Relaxed surfaces of Ho4Te3S4 (C2/m)

Miller indices refer to the conventional cell with roughly a = 6.7 Å, b = 13.8 Å, c = 6.7 Å, beta = 103.3°. A slab's termination, or an adsorbate's site, needn't be the most stable one. Unless it was free, the lattice is the bulk crystal's, which may come from another functional.

A (11-1) slab (12 Ho, 12 S and 9 Te atoms), relaxed in r2SCAN+rVV10:
33
Lattice="7.6227 0 0 -2.2418 7.9477 0 0 0 27.9177" pbc="T T F"
S 1.385 2.545 7.634
S 0.17 6.482 7.636
Te 4.016 7.587 7.715
Ho 3.262 0.874 8.445
Ho 2.107 4.938 8.466
Te 4.712 3.472 9.277
Ho -0.249 2.041 9.746
Ho -1.428 6.086 9.804
Te 3.201 7.341 10.365
S 1.789 0.513 10.543
S 0.624 4.48 10.523
S 7.002 1.99 12.508
Te 3.415 3.13 12.644
S -1.66 5.978 12.554
Ho 0.402 4.337 13.224
Ho 1.455 0.505 13.255
Te 1.8 6.958 13.959
Ho 5.439 1.631 14.693
Ho 4.386 5.463 14.662
Te 2.426 2.839 15.273
S 6.462 3.978 15.41
S 5.259 7.938 15.363
S 5.217 1.488 17.395
S 4.052 5.456 17.375
Te 0.398 6.575 17.552
Ho 5.028 7.83 18.113
Ho 6.09 3.927 18.171
Te 1.129 2.496 18.641
Ho 3.734 1.03 19.452
Ho 2.58 5.094 19.473
Te -0.416 6.329 20.203
S 4.456 3.423 20.283
S 3.429 7.433 20.282
